Relaxed surfaces of Ge7Si2Ni18 (R3m)

Miller indices refer to the conventional cell with roughly a = 10.7 Å, c = 9.4 Å. A slab's termination, or an adsorbate's site, needn't be the most stable one. Unless it was free, the lattice is the bulk crystal's, which may come from another functional.

A (10-11) slab (14 Ge, 36 Ni and 4 Si atoms), relaxed in r2SCAN with the first 18 atoms held:
54
Lattice="6.9751 0 0 -1.4474 6.8232 0 0 0 26.0572" pbc="T T F"
Ge 3.49 1.435 11.379
Ge 0.679 3.712 11.379
Ni 5.89 1.981 11.628
Ni 0.716 6.173 11.628
Ni 3.096 3.821 11.95
Ni 5.576 4.579 11.931
Ni 3.322 6.404 11.931
Ni 1.46 1.802 12.44
Ge 0.002 0.003 12.482
Ge 4.846 3.116 13.575
Ge 2.042 5.387 13.575
Ni 3.516 1.042 13.841
Ni 0.29 3.656 13.841
Ni 6.175 1.323 14.208
Ni 4.442 5.484 14.168
Ni 0.013 6.315 14.208
Ni 2.78 3.432 14.605
Si 1.366 1.687 14.684
Ge 5.018 0.564 7.065
Ge -0.49 5.025 7.065
Ni 5.117 2.956 7.383
Ni 1.83 5.619 7.383
Ni 0.459 0.566 7.652
Si 2.932 3.619 7.734
Ni 2.963 1.409 7.76
Ni 0.764 3.191 7.76
Ni 4.349 5.368 8.022
Ge 6.268 1.99 9.198
Ge 0.647 6.544 9.198
Ni 4.477 0.213 9.489
Ni -0.721 4.423 9.489
Ni 4.103 2.896 9.669
Ni 1.982 4.615 9.669
Ni 1.661 2.051 9.833
Ni 5.511 6.803 10.166
Si 4.103 5.065 10.268
Ge 4.843 0.208 15.77
Ge -0.802 4.781 15.77
Ni 4.827 2.669 16.042
Ni 1.609 5.276 16.042
Ni 0.273 0.337 16.319
Ni 2.758 1.048 16.339
Ni 0.453 2.915 16.339
Si 2.659 3.282 16.798
Ni 4.103 5.065 16.813
Ni 4.409 0.132 18.127
Ni -0.786 4.34 18.127
Ge 6.12 1.956 18.165
Ge 0.643 6.393 18.165
Ni 1.525 1.883 18.32
Ni 3.947 2.741 18.476
Ni 1.862 4.43 18.476
Ni 5.394 6.658 18.642
Ge 4.012 4.953 19.209

A (10-11) slab (14 Ge, 36 Ni and 4 Si atoms), relaxed in r2SCAN with the first 18 atoms held:
54
Lattice="6.9751 0 0 -1.4474 6.8232 0 0 0 26.0412" pbc="T T F"
Ge 4.846 0.243 11.383
Ge -0.768 4.79 11.383
Ni 4.855 2.715 11.638
Ni 1.648 5.312 11.638
Ni 0.29 0.358 11.974
Ni 2.78 1.154 11.958
Ni 0.552 2.959 11.958
Ni 4.128 5.096 12.365
Si 2.712 3.348 12.466
Ge 6.207 1.925 13.575
Ge 0.595 6.471 13.575
Ni 4.442 0.194 13.824
Ni -0.732 4.386 13.824
Ni 1.648 2.034 14.146
Ni 4.128 2.792 14.127
Ni 1.874 4.618 14.127
Ni 0.013 0.016 14.636
Ge 4.083 5.039 14.678
Ge 3.683 1.581 7.081
Ge 0.782 3.931 7.081
Ni 5.977 2.218 7.377
Ni 0.93 6.307 7.377
Ge 0.136 0.168 7.529
Ni 3.187 3.934 7.679
Ni 5.697 4.739 7.785
Ni 3.453 6.556 7.785
Ni 1.562 1.929 8.049
Ge 4.81 3.067 9.228
Ge 2.002 5.342 9.228
Ni 3.437 0.955 9.511
Ni 0.221 3.56 9.511
Ni 6.146 1.129 9.66
Ni -0.171 6.246 9.66
Ni 4.366 5.39 9.832
Ni 2.701 3.334 10.225
Si 1.286 1.587 10.288
Ge 3.362 1.305 15.762
Ge 0.579 3.56 15.762
Ni 5.747 1.808 16.05
Ni 0.576 5.997 16.05
Ni 2.968 3.664 16.337
Ni 5.501 4.39 16.406
Ni 3.153 6.292 16.406
Ni 1.276 1.575 16.754
Si 5.364 6.621 16.821
Ni 3.31 0.854 18.14
Ni 0.149 3.415 18.14
Ge 4.785 2.896 18.183
Ge 1.84 5.282 18.183
Ni 4.231 5.222 18.35
Ni 6.042 0.957 18.501
Ni -0.318 6.109 18.501
Ni 2.563 3.164 18.679
Si 1.196 1.477 19.041

A (01-12) slab (21 Ge, 54 Ni and 6 Si atoms), relaxed in r2SCAN with the first 33 atoms held:
81
Lattice="6.9751 0 0 0 10.8395 0 0 0 27.0471" pbc="T T F"
Ni 4.963 5.42 11.135
Ni 4.543 2.063 11.321
Ni 4.543 8.776 11.321
Ni 0.647 5.42 11.597
Ni 0.048 1.45 11.767
Ni 0.048 9.389 11.767
Ge 6.293 3.611 12.184
Si 2.814 5.42 12.196
Ge 6.293 7.228 12.184
Ni 2.163 0 12.494
Ni 1.737 3.344 12.723
Ni 1.737 7.496 12.723
Ni 4.769 0 12.876
Ni 4.227 3.986 13.194
Ni 4.227 6.854 13.194
Ge 0.002 0 13.57
Ge 3.49 1.807 13.564
Ge 3.49 9.032 13.564
Ni 6.302 5.42 13.888
Ni 5.89 2.09 14.093
Ni 5.89 8.749 14.093
Ni 1.999 5.42 14.29
Ni 1.46 1.455 14.63
Ni 1.46 9.385 14.63
Ge 0.679 3.616 14.947
Si 4.159 5.42 14.93
Ge 0.679 7.224 14.947
Ni 3.516 0 15.28
Ni 3.096 3.356 15.467
Ni 3.096 7.483 15.467
Ni 6.175 0 15.743
Ni 5.576 3.969 15.912
Ni 5.576 6.87 15.912
Ni 6.718 0 7.435
Ni 2.289 0 7.816
Si 4.48 0 7.989
Ge 1 1.888 8.103
Ge 1 8.952 8.103
Ni 3.329 2.021 8.744
Ni 3.793 5.42 8.719
Ni 3.329 8.819 8.744
Ni 5.841 1.458 9.143
Ni 6.296 5.42 9.136
Ni 5.841 9.381 9.143
Ge 1.554 5.42 9.21
Ge 5.003 3.564 9.356
Ge 5.003 7.275 9.356
Ni 0.834 0 9.851
Ni 0.465 3.335 9.921
Ni 0.465 7.505 9.921
Ni 3.476 0 10.149
Ni 2.915 3.97 10.504
Ni 2.915 6.87 10.504
Si 5.605 0 10.813
Ge 2.152 1.809 10.839
Ge 2.152 9.03 10.839
Si 1.345 0 16.337
Ge 4.822 1.792 16.29
Ge 4.822 9.048 16.29
Ni 0.662 5.42 16.608
Ni 0.246 2.046 16.782
Ni 0.246 8.793 16.782
Ni 3.226 5.42 16.938
Ni 2.719 1.445 17.287
Ni 2.719 9.394 17.287
Ge 1.985 3.675 17.777
Ge 1.985 7.164 17.777
Ni 4.691 0 18.015
Ni 4.306 3.305 18.037
Ge 5.268 5.42 17.953
Ni 4.306 7.534 18.037
Ni 0.214 0 18.317
Ni 6.763 3.82 18.371
Ni 6.763 7.02 18.371
Si 2.378 0 19.113
Ge 5.931 1.821 19.157
Ni 1.305 2.001 19.23
Ni 1.305 8.839 19.23
Ge 5.931 9.019 19.157
Ni 3.691 1.663 19.632
Ni 3.691 9.177 19.632

A (11-20) slab (14 Ge, 36 Ni and 4 Si atoms), relaxed in r2SCAN:
54
Lattice="6.9751 0 0 -2.8948 8.2904 0 0 0 23.5804" pbc="T T F"
Ni 0.323 3.441 7.139
Ge 4.98 2.9 7.181
Ge -0.888 5.478 7.207
Ni 1.41 5.995 7.233
Ge 0.557 8.232 7.235
Ni 5.651 0.689 7.272
Ni 2.829 3.849 7.478
Ni 1.468 1.132 7.641
Ni 3.982 6.405 7.669
Ni 3.632 1.773 8.945
Si 1.521 2.864 9.023
Ni -0.741 7.174 9.027
Ge -2.848 8.274 9.035
Ni -0.653 2.233 9.107
Ni 4.82 4.421 9.123
Si 2.655 5.37 9.116
Ni 1.926 7.513 9.093
Ni 0.442 4.842 9.164
Ni 1.51 1.128 10.46
Ni 4.105 6.452 10.512
Ni 2.83 3.7 10.633
Ge 0.61 8.288 10.79
Ge 4.911 2.725 10.883
Ge -0.786 5.533 10.948
Ni 5.934 0.494 11.136
Ni 0.352 3.336 11.223
Ni 1.657 5.969 11.167
Ni 3.104 1.823 12.413
Ni 4.487 4.639 12.444
Ni -1.095 7.481 12.357
Ge 0.661 1.388 12.632
Ge 3.463 6.87 12.697
Ge 2.057 4.143 12.79
Ni 1.383 7.846 12.947
Ni 5.552 2.307 13.068
Ni 0.063 5.273 13.121
Ni 1.889 0.697 14.416
Ni 6.268 0.276 14.457
Si 4.102 1.225 14.464
Ni 3.374 3.368 14.488
Ge -1.4 4.129 14.545
Ni -2.1 6.378 14.473
Ni 0.706 3.029 14.554
Ni 2.184 5.918 14.635
Si 0.074 7.01 14.558
Ni 5.43 2.26 15.912
Ni 0.02 5.277 15.939
Ni 1.382 7.994 16.103
Ni 2.857 1.85 16.348
Ge 2.005 4.087 16.345
Ni 4.203 4.834 16.308
Ge 0.559 1.333 16.373
Ge 3.533 7.045 16.399
Ni -1.124 7.586 16.441

A (02-21) slab (21 Ge, 54 Ni and 6 Si atoms), relaxed in r2SCAN with the first 32 atoms held:
81
Lattice="8.7813 0 0 -2.0912 8.5286 0 0 0 26.2222" pbc="T T F"
Ni 4.918 0.408 10.863
Ni 7.465 3.655 10.863
Ni 2.319 0.029 11.175
Ni 7.214 6.269 11.175
Ge -2.088 8.526 11.201
Ge 3.312 1.998 11.897
Ni 3.074 4.477 11.861
Ge 5.538 4.836 11.897
Ni 7.067 1.344 11.971
Ni 0.856 1.985 12.272
Ni 4.966 7.224 12.272
Ni 0.555 4.63 12.55
Si 0.079 6.826 12.6
Ni 2.325 6.887 12.55
Ni 5.247 2.773 13.229
Ge 5.471 0.299 13.289
Ge 7.702 3.144 13.289
Ni -1.567 8.118 13.421
Ni 3.023 0.267 13.668
Ni 7.15 5.529 13.668
Ni 2.677 2.945 13.916
Ni 4.467 5.228 13.916
Si 2.217 5.149 13.98
Ni 7.413 1.073 14.646
Ge 1.081 1.451 14.688
Ge 5.538 7.134 14.688
Ni 0.555 6.453 14.764
Ni 0.527 3.852 15.048
Ni 3.074 7.099 15.048
Ni 4.915 1.184 15.359
Ge 4.394 3.441 15.386
Ni 6.71 3.473 15.359
Ge 2.121 5.224 6.897
Ni 2.741 3.036 7.153
Ni 4.394 5.144 7.153
Ge 1.079 1.528 7.696
Ge 5.463 7.117 7.696
Ni 7.622 0.909 7.887
Ni 0.585 6.43 7.975
Ni 0.576 3.871 8.24
Ni 3.067 7.048 8.24
Ni 5.106 1.135 8.346
Ni 6.804 3.299 8.346
Si 4.57 3.303 8.359
Ni -1.328 7.93 8.943
Ge -1.134 5.397 8.99
Ge 1.179 8.345 8.99
Ni 2.861 4.644 9.189
Ni 2.787 2.081 9.464
Ni 5.332 5.326 9.464
Si 6.603 1.709 9.839
Ni 0.089 1.831 9.799
Ni 4.933 8.006 9.799
Ge 1.182 3.716 10.523
Ni 0.92 6.166 10.456
Ge 3.363 6.496 10.523
Ni 4.922 3.027 10.591
Ni 2.661 4.801 16.118
Ge -1.094 5.426 16.081
Ni -1.274 7.888 16.06
Ge 1.16 8.299 16.081
Ni 2.658 2.192 16.55
Ni 5.194 5.425 16.55
Si 6.599 1.712 16.75
Ni 0.04 1.758 16.707
Ni 4.992 8.071 16.707
Ni 0.868 6.207 17.341
Ni 4.99 2.974 17.603
Ge 0.997 3.862 17.565
Ge 3.177 6.641 17.565
Ni 4.919 0.425 17.821
Ni 7.449 3.65 17.821
Ni -1.484 6.332 18.13
Ni 0.187 8.462 18.13
Si -2.033 8.483 18.279
Ni 3.223 4.36 18.459
Ni 7.173 1.262 18.78
Ge 3.363 1.88 18.902
Ni 1.03 1.97 18.867
Ge 5.665 4.815 18.902
Ni 5.022 7.059 18.867
